Relaxed point defects in Mg2AgGaSe4 (Pmn21)

Each is one defect in a periodic cell, named by the atoms that it adds and removes. Nearby atoms may have rearranged, and its site needn't be the most stable one. Unless it was free, the lattice is the bulk crystal's, which may come from another functional.

Ga in place of one Se atom (Ag6Ga7Mg12Se23, charge +2, atomic moments summing to 0.6 μB), loosely relaxed in r2SCAN+rVV10:
48
Lattice="0 7.0758 -6.8007 8.4231 0 -6.8007 -8.4231 -7.0758 -6.8007" pbc="T T T"
Se 0.002 -0.869 -17.768
Ga 0.14 1.489 -17.02
Se -0.017 1.252 -14.576
Se -2.253 -2.415 -14.464
Se 2.099 -2.353 -14.47
Se 6.23 4.612 -14.479
Se -4.135 0.96 -14.413
Se 4.162 0.971 -14.217
Mg -2.15 -4.841 -13.676
Mg -2.118 2.309 -13.682
Ga -4.207 -1.304 -13.63
Ag -0.115 -1.189 -13.504
Mg 2.029 2.181 -13.466
Se -4.246 -1.235 -11.218
Se 4.169 5.656 -11.222
Se -1.944 -4.664 -11.122
Se 3.921 -1.598 -11.147
Se -2.073 2.394 -11.096
Se 6.482 2.362 -11.1
Se 0.032 -1.052 -10.882
Se 2.004 2.211 -10.921
Ag -4.034 -6.025 -10.272
Mg -6.399 -2.184 -10.253
Ag 4.44 0.957 -10.328
Ga -0.169 1.269 -10.308
Mg -2.14 -2.28 -10.225
Mg 6.381 4.846 -10.216
Ga 2.613 -4.05 -10.149
Mg 2.062 4.689 -10.138
Ag -4.073 1.086 -10.015
Mg 2.104 -0.445 -9.414
Mg -6.234 -4.844 -8.037
Se 8.353 1.141 -7.861
Se 0.095 1.186 -7.854
Se 2.262 -2.528 -7.812
Se -2.32 -2.344 -7.65
Se 4.12 0.842 -7.635
Se 2.231 4.654 -7.585
Ag -0.005 -1.304 -6.861
Ga 4.252 -1.463 -6.802
Ga -4.333 -1.37 -6.789
Mg -2.071 2.178 -6.849
Mg 2.152 2.27 -6.692
Ag -0.009 5.788 -6.738
Se -0.01 -1.135 -4.234
Se 1.998 2.32 -4.086
Ga -0.069 1.14 -3.455
Mg -2.172 -2.247 -3.43

Ga in place of one Se atom (Ag6Ga7Mg12Se23, charge +4, atomic moments summing to 0.7 μB), relaxed in r2SCAN+rVV10:
48
Lattice="0 7.0758 -6.8007 8.4231 0 -6.8007 -8.4231 -7.0758 -6.8007" pbc="T T T"
Se -0.146 -1.135 -17.878
Ga -0.69 0.911 -16.892
Ga 3.926 3.603 -16.182
Se 5.972 4.509 -14.659
Se -0.105 1.212 -14.645
Se -2.304 -2.417 -14.38
Se -4.214 0.938 -14.362
Se 2.016 -2.353 -14.349
Se 4.156 0.896 -14.216
Mg -2.219 -4.877 -13.753
Mg -2.202 2.25 -13.656
Ga -4.272 -1.311 -13.551
Mg 2.016 2.135 -13.583
Ag -0.191 -1.164 -13.428
Se -2.001 -4.612 -11.189
Se 4.076 -1.479 -11.075
Se -4.257 -1.166 -11.13
Se 6.496 2.246 -11.128
Se -1.995 2.497 -11.108
Se 4.246 5.705 -11.121
Se 2.001 2.218 -11.032
Se 0.036 -1.041 -10.84
Ag 4.35 1.105 -10.263
Ga -0.136 1.282 -10.324
Ag -4.027 -5.977 -10.191
Mg -2.137 -2.224 -10.156
Mg -6.39 -2.125 -10.112
Mg 2.167 4.629 -10.097
Mg 6.299 4.597 -10.124
Ag -3.965 1.168 -10.007
Mg 2.092 -0.437 -9.376
Mg -6.317 -4.85 -7.892
Se 8.282 1.079 -7.861
Se 0.123 1.247 -7.878
Se 2.234 -2.472 -7.681
Se -2.345 -2.406 -7.611
Se 4.055 0.849 -7.594
Se 2.21 4.601 -7.54
Ag -0.157 -1.178 -6.883
Mg -2.064 2.101 -6.858
Ag -0.079 5.711 -6.916
Ga -4.362 -1.449 -6.776
Ga 4.195 -1.383 -6.668
Mg 2.129 2.262 -6.569
Se 0.251 -1.063 -4.308
Se 2.043 2.404 -3.984
Mg -1.914 -2.051 -3.596
Ga 0.016 1.164 -3.449

Ga in place of one Se atom (Ag6Ga7Mg12Se23, charge -2, atomic moments summing to 0.4 μB), relaxed in r2SCAN+rVV10:
48
Lattice="0 7.0758 -6.8007 8.4231 0 -6.8007 -8.4231 -7.0758 -6.8007" pbc="T T T"
Se 0.015 -1.048 -17.908
Ga 0.074 1.285 -17.177
Ga 0.008 1.684 -14.857
Se 0.037 -5.713 -14.664
Se 2.063 -2.13 -14.456
Se -2.014 -1.999 -14.483
Se -4.177 1.073 -14.46
Se 6.2 4.717 -14.457
Se 4.33 0.993 -14.261
Mg -2.018 -4.472 -13.783
Ga -4.136 -1.193 -13.647
Ag 0.093 -0.331 -13.368
Mg -2.115 2.088 -13.34
Mg 2.138 1.703 -13.167
Se 4.159 5.668 -11.416
Se -1.943 -4.703 -11.255
Se 2.076 -4.709 -11.304
Se -4.136 -1.297 -11.214
Se 4.18 -1.362 -11.141
Se 6.468 2.406 -11.016
Se 0.058 -1.099 -10.801
Se -1.964 2.267 -10.804
Se 1.992 2.33 -10.742
Ag -4.063 -6.086 -10.365
Mg 6.281 4.917 -10.286
Mg -2.073 -2.419 -10.156
Mg -6.33 -2.224 -10.249
Mg 2.157 4.852 -10.185
Ag -4.35 1.139 -10.108
Ag 4.307 1.086 -10.085
Mg 2.132 -2.487 -9.988
Ga 0.033 1.17 -9.983
Se 1.356 -3.332 -7.704
Se -2.423 -2.582 -7.594
Se 0.1 1.157 -7.579
Se 2.297 4.79 -7.619
Se 4.375 1.269 -7.494
Ga 3.792 -1.298 -7.315
Mg -6.248 -4.628 -7.027
Ag -0.029 5.93 -6.939
Ag -0.169 -1.372 -6.764
Ga -4.26 -1.318 -6.774
Mg -2.014 2.37 -6.786
Mg 2.25 2.359 -6.797
Se 2.071 2.38 -4.208
Se 0.015 -1.014 -4.139
Ga 0.038 1.316 -3.456
Mg -2.054 -2.308 -3.348

Ga in place of one Ag atom (Ag5Ga7Mg12Se24, charge +2), loosely relaxed in r2SCAN+rVV10:
48
Lattice="0 7.0758 -6.8007 8.4231 0 -6.8007 -8.4231 -7.0758 -6.8007" pbc="T T T"
Se 0.002 -1.055 -17.758
Ga -0.012 1.232 -17.016
Se 0.001 -5.813 -14.676
Se -0.005 1.294 -14.602
Se 6.098 4.75 -14.482
Se -2.222 -2.341 -14.43
Se 4.201 1.089 -14.358
Se -4.177 1.059 -14.324
Ag 0.065 -1.194 -13.66
Mg -2.08 -4.765 -13.605
Ga -4.197 -1.244 -13.611
Mg 2.068 2.267 -13.552
Mg -2.078 2.262 -13.531
Se -4.191 -1.35 -11.204
Se 4.214 -1.315 -11.168
Se 4.197 5.744 -11.192
Se -1.996 -4.777 -11.028
Se 1.966 -4.75 -11.044
Se 0.002 -1.091 -10.985
Se -1.987 2.291 -10.954
Se 1.954 2.318 -10.987
Se 6.404 2.352 -11.039
Ag -4.22 -5.961 -10.152
Mg -2.076 -2.354 -10.242
Mg -6.323 -2.286 -10.202
Mg 2.07 -2.345 -10.236
Ag -4.278 1.088 -10.212
Ag 4.195 1.137 -10.18
Ga -0.007 1.163 -10.242
Mg 2.095 4.748 -10.208
Mg 6.339 4.786 -10.18
Se -0.005 1.161 -7.719
Se 2.196 4.772 -7.656
Se -6.073 -2.367 -7.641
Se -2.049 -2.236 -7.554
Se 2.047 -2.249 -7.567
Se 4.213 1.08 -7.552
Mg -6.307 -4.804 -6.815
Ga 4.196 -1.158 -6.76
Ga 0.001 -1.098 -6.812
Mg -2.163 2.357 -6.776
Mg 2.161 2.373 -6.779
Ag -0.065 5.904 -6.783
Ga -4.213 -1.162 -6.749
Se -0.009 -1.021 -4.358
Se 2.012 2.35 -4.237
Ga -0.004 1.36 -3.463
Mg -2.104 -2.336 -3.432

Ga in place of one Mg atom (Ag6Ga7Mg11Se24, charge -1), relaxed in r2SCAN+rVV10:
48
Lattice="0 7.0758 -6.8007 8.4231 0 -6.8007 -8.4231 -7.0758 -6.8007" pbc="T T T"
Se -0.049 -1.103 -17.766
Ga -0.108 1.176 -16.982
Se 0.218 -5.61 -14.581
Se -0.061 1.281 -14.572
Se -4.231 0.922 -14.487
Se 6.186 4.755 -14.491
Se -2.259 -2.424 -14.424
Se 2.222 -2.36 -14.431
Se 4.231 1.126 -14.368
Ga -4.246 -1.303 -13.65
Mg -2.205 2.292 -13.662
Mg 2.082 2.317 -13.65
Mg -1.989 -4.877 -13.649
Ag -0.03 -1.21 -13.598
Se -4.26 -1.319 -11.228
Se 4.17 -1.238 -11.237
Se 4.188 5.674 -11.233
Se -2.046 -4.783 -11.062
Se -1.999 2.289 -11.072
Se 1.954 2.322 -11.076
Se 1.859 -4.767 -10.995
Se 6.441 2.303 -11.037
Se -0.018 -1.077 -10.946
Ag -4.293 -5.981 -10.302
Mg -2.139 -2.337 -10.262
Mg -6.358 -2.368 -10.195
Mg 2.08 -2.34 -10.21
Ag -4.291 1.165 -10.217
Ga -0.02 1.225 -10.232
Ag 4.186 1.188 -10.155
Mg 2.049 4.737 -10.193
Mg 6.303 4.711 -10.176
Se -0.005 1.308 -7.825
Se -2.262 -2.307 -7.694
Se 2.187 -2.319 -7.643
Se 2.153 4.713 -7.631
Se 4.243 1.031 -7.525
Ga -4.258 -1.177 -6.882
Ga 4.197 -1.276 -6.836
Ag -0.065 -1.133 -6.766
Mg 2.125 2.293 -6.828
Mg -2.082 2.35 -6.792
Ag -0.079 6.126 -6.838
Ga -4.9 -4.162 -6.041
Se 1.925 2.313 -4.295
Se -0.038 -1.065 -4.129
Mg -2.158 -2.338 -3.472
Ga -0.018 1.226 -3.305

Ga in place of one Mg atom (Ag12Ga13Mg23Se48, charge +1), relaxed in r2SCAN+rVV10:
96
Lattice="8.4231 7.0758 -6.8007 -8.4231 7.0758 -6.8007 0 14.1517 6.8007" pbc="T T T"
Se 0 13.091 -10.958
Ga -0.033 15.371 -10.252
Mg -2.096 11.825 -10.209
Mg 2.09 11.819 -10.18
Se 0.024 15.497 -7.856
Se -0.024 8.405 -7.799
Se -0.006 22.544 -7.804
Se 2.234 18.879 -7.655
Se -2.216 11.819 -7.636
Se 2.225 11.805 -7.624
Se -4.238 15.143 -7.552
Se -2.233 18.877 -7.622
Se 4.239 8.119 -7.54
Se -4.328 8.176 -7.53
Se 4.208 15.195 -7.55
Ga -6.313 9.405 -6.802
Mg -2.128 9.412 -6.782
Mg 2.122 9.376 -6.804
Mg 6.313 9.415 -6.782
Ga -4.174 12.879 -6.766
Ga 4.203 12.902 -6.809
Ag 0.012 13.051 -6.792
Mg -2.125 16.44 -6.819
Mg 2.128 16.469 -6.78
Ag 0.002 20.091 -6.786
Ag -0.01 27.147 -6.788
Se 4.208 5.745 -4.393
Se -4.227 5.751 -4.394
Se -6.426 9.395 -4.356
Se -4.196 12.813 -4.378
Se 4.211 12.818 -4.405
Se -4.209 19.903 -4.395
Se 4.207 19.892 -4.412
Se -1.99 16.478 -4.25
Se -1.985 9.409 -4.228
Se 1.98 9.423 -4.239
Se 6.427 9.414 -4.229
Se 0.002 13.117 -4.155
Se -6.441 16.48 -4.236
Se 1.977 16.487 -4.223
Se 6.434 16.485 -4.231
Se -1.987 23.553 -4.227
Se 1.978 23.559 -4.233
Se 0.011 6.034 -4.132
Se -0.004 20.179 -4.145
Mg 2.091 4.746 -3.412
Mg -2.087 4.766 -3.405
Ag -4.208 8.203 -3.374
Ag 4.188 8.203 -3.39
Ga 0.008 8.329 -3.409
Mg -2.065 11.832 -3.379
Mg 2.088 11.845 -3.392
Mg 6.326 11.847 -3.38
Mg -6.337 11.856 -3.411
Ag -4.217 15.286 -3.379
Ag 4.201 15.273 -3.386
Ga -0.011 15.403 -3.406
Mg -6.324 18.901 -3.414
Mg -2.092 18.9 -3.404
Mg 2.091 18.915 -3.398
Mg 6.321 18.908 -3.401
Ag 4.19 22.337 -3.384
Ag -4.214 22.354 -3.403
Ga -0.003 22.465 -3.408
Se 0.106 1.346 -0.953
Se 0.009 8.382 -1
Se -0.021 15.493 -0.995
Se 2.213 4.644 -0.778
Se -2.236 4.74 -0.843
Se -2.214 11.811 -0.819
Se 2.223 11.821 -0.824
Se -6.222 18.87 -0.841
Se 2.23 18.901 -0.832
Se 6.195 18.895 -0.833
Se -2.263 18.952 -0.825
Se -4.2 15.196 -0.739
Se 4.221 15.19 -0.746
Ag -0.03 5.948 0.027
Mg -2.114 9.384 0.004
Mg 2.118 9.396 0.003
Ga -4.206 12.898 -0.018
Ga 4.212 12.903 -0.005
Ag 0.002 13.037 0.036
Mg -6.306 16.439 0.003
Mg -2.128 16.499 0.022
Mg 2.124 16.464 -0.035
Mg 6.306 16.465 0.004
Ga -4.279 19.958 0.013
Ga 4.212 19.978 -0.005
Ag 0.008 20.104 0.022
Se 2.01 16.494 2.539
Se -1.971 16.477 2.609
Se -0.007 6.032 2.66
Se 0.003 13.119 2.687
Ga -0.005 8.33 3.393
Ga 0.049 15.415 3.359

One Ag vacancy (Ag11Ga12Mg24Se48, charge -1), relaxed in r2SCAN+rVV10:
95
Lattice="8.4231 7.0758 -6.8007 -8.4231 7.0758 -6.8007 0 14.1517 6.8007" pbc="T T T"
Se -0.002 13.124 -10.939
Mg -2.088 11.827 -10.206
Mg 2.087 11.831 -10.204
Ga -0.004 15.416 -10.193
Se -0.001 8.41 -7.823
Se -0.001 15.49 -7.788
Se 0 22.362 -7.758
Se -2.233 11.818 -7.633
Se 2.234 11.818 -7.633
Se -2.142 18.978 -7.565
Se 2.142 18.978 -7.568
Se -4.222 8.113 -7.546
Se 4.223 8.113 -7.547
Se -4.204 15.207 -7.532
Se 4.203 15.207 -7.532
Mg -6.303 9.402 -6.786
Mg -2.119 9.385 -6.811
Mg 2.12 9.384 -6.814
Mg 6.303 9.402 -6.782
Ga -4.21 12.914 -6.796
Ga 4.211 12.914 -6.796
Ag 0 13.032 -6.784
Mg -2.12 16.55 -6.811
Mg 2.12 16.55 -6.815
Ag 0 27.169 -6.788
Se -4.212 5.751 -4.41
Se 4.213 5.75 -4.411
Se -4.223 12.813 -4.39
Se 4.223 12.814 -4.389
Se -4.217 19.892 -4.405
Se 4.215 19.889 -4.406
Se -0.003 20.216 -4.338
Se -6.448 9.437 -4.221
Se -1.99 9.417 -4.24
Se 1.978 9.422 -4.244
Se 6.436 9.433 -4.215
Se -6.458 16.479 -4.221
Se -1.997 16.499 -4.231
Se 1.984 16.505 -4.235
Se 6.446 16.474 -4.217
Se -1.981 23.566 -4.244
Se 1.966 23.571 -4.246
Se -0.002 6.042 -4.147
Se -0.002 13.118 -4.14
Mg -2.032 18.965 -3.453
Mg 2.029 18.969 -3.453
Mg -2.093 4.763 -3.402
Mg 2.092 4.766 -3.402
Ag -4.228 8.209 -3.377
Ag 4.202 8.208 -3.377
Ga -0.005 8.336 -3.413
Mg -2.093 11.844 -3.387
Mg 2.091 11.847 -3.387
Ag -4.225 15.28 -3.374
Ag 4.198 15.281 -3.375
Ga -0.004 15.422 -3.426
Mg -6.325 18.901 -3.396
Mg 6.322 18.897 -3.396
Ag -4.212 22.355 -3.399
Ga -0.007 22.412 -3.448
Ag 4.181 22.351 -3.399
Mg -6.345 11.857 -3.312
Mg 6.344 11.855 -3.309
Se -0.001 1.335 -0.998
Se -0.001 8.404 -1.008
Se -0.001 15.485 -1.009
Se -2.221 18.901 -0.863
Se 2.222 18.902 -0.864
Se -2.233 4.747 -0.838
Se 2.234 4.748 -0.839
Se -2.224 11.812 -0.826
Se 2.224 11.813 -0.827
Se -6.201 18.866 -0.828
Se 6.201 18.865 -0.827
Se -4.208 15.189 -0.731
Se 4.208 15.189 -0.732
Ag 0 5.952 0.023
Mg -2.117 9.394 0.021
Mg 2.117 9.394 0.016
Ga -4.249 12.874 -0.029
Ga 4.248 12.875 -0.028
Ag -0.001 13.025 0.023
Mg -6.359 16.409 -0.026
Mg 6.36 16.408 -0.024
Mg -2.126 16.477 -0.013
Mg 2.127 16.476 -0.017
Ga -4.213 19.962 -0.025
Ga 4.213 19.962 -0.026
Ag 0 20.114 0.004
Se -0.002 6.031 2.648
Se -1.991 16.49 2.564
Se 1.976 16.496 2.559
Se -0.003 13.109 2.671
Ga -0.006 15.406 3.388
Ga -0.004 8.308 3.472

Mg in place of one Ga atom (Ag12Ga11Mg25Se48, charge -1), relaxed in r2SCAN+rVV10:
96
Lattice="8.4231 7.0758 -6.8007 -8.4231 7.0758 -6.8007 0 14.1517 6.8007" pbc="T T T"
Se 0.003 12.974 -10.962
Mg -2.066 11.797 -10.213
Mg 2.072 11.798 -10.212
Mg -0.005 15.377 -10.217
Se 0 8.416 -7.81
Se -0.001 22.557 -7.805
Se -0.001 15.498 -7.697
Se -4.208 8.111 -7.557
Se 4.213 8.111 -7.557
Se -2.229 11.808 -7.636
Se 2.234 11.807 -7.636
Se -2.228 18.893 -7.644
Se 2.231 18.893 -7.644
Se -4.202 15.204 -7.543
Se 4.204 15.204 -7.542
Mg -6.285 9.415 -6.785
Mg -2.127 9.394 -6.796
Mg 2.131 9.392 -6.8
Mg 6.289 9.415 -6.78
Ga -4.203 12.913 -6.815
Ga 4.207 12.912 -6.814
Ag 0.002 13.035 -6.784
Mg -2.096 16.466 -6.772
Mg 2.097 16.465 -6.775
Ag 0.001 20.095 -6.789
Ag 0.004 27.163 -6.771
Se -4.219 5.738 -4.399
Se 4.224 5.737 -4.4
Se -4.19 12.871 -4.406
Se 4.194 12.87 -4.405
Se -4.213 19.883 -4.408
Se 4.215 19.883 -4.408
Se -6.364 9.465 -4.284
Se 6.348 9.457 -4.278
Se -1.988 9.407 -4.231
Se 1.976 9.414 -4.236
Se -6.455 16.494 -4.243
Se -1.996 16.501 -4.2
Se 1.984 16.508 -4.205
Se 6.442 16.489 -4.238
Se -2.009 23.512 -4.233
Se 1.999 23.517 -4.24
Se 0 6.037 -4.148
Se 0 13.111 -4.124
Se -0.001 20.176 -4.143
Mg -2.095 4.766 -3.405
Mg 2.098 4.771 -3.405
Ag -4.24 8.212 -3.389
Ag 4.21 8.211 -3.39
Ga -0.004 8.334 -3.419
Mg -6.301 11.819 -3.428
Mg -2.095 11.837 -3.405
Mg 2.098 11.84 -3.404
Mg 6.303 11.813 -3.429
Ag -4.233 15.302 -3.374
Ag 4.205 15.302 -3.376
Ga -0.003 15.41 -3.414
Mg -6.335 18.913 -3.403
Mg -2.091 18.919 -3.385
Mg 2.092 18.923 -3.384
Mg 6.337 18.91 -3.403
Ag -4.247 22.335 -3.387
Ag 4.221 22.335 -3.387
Ga -0.003 22.471 -3.418
Se 0.001 1.331 -0.989
Se -0.002 8.407 -1.007
Se 0 15.478 -0.997
Se -2.23 4.76 -0.849
Se 2.234 4.76 -0.849
Se -2.226 11.816 -0.836
Se 2.23 11.816 -0.836
Se -6.182 18.885 -0.848
Se -2.225 18.895 -0.822
Se 2.23 18.895 -0.821
Se 6.189 18.886 -0.847
Se -4.21 15.193 -0.733
Se 4.214 15.194 -0.734
Ag 0.002 5.946 0.026
Mg -2.128 9.388 -0.004
Mg 2.128 9.386 -0.008
Ga -4.218 12.894 -0.016
Ga 4.222 12.896 -0.016
Ag 0.002 13.024 0.017
Mg -6.305 16.469 0.001
Mg -2.115 16.468 0.002
Mg 2.119 16.467 -0.002
Mg 6.308 16.47 0.007
Ga -4.214 19.982 0
Ga 4.22 19.982 -0.001
Ag 0.002 20.112 0.011
Se -1.981 16.488 2.567
Se 1.973 16.496 2.561
Se -0.001 6.026 2.668
Se 0 13.119 2.66
Ga -0.006 8.314 3.386
Ga -0.001 15.409 3.414
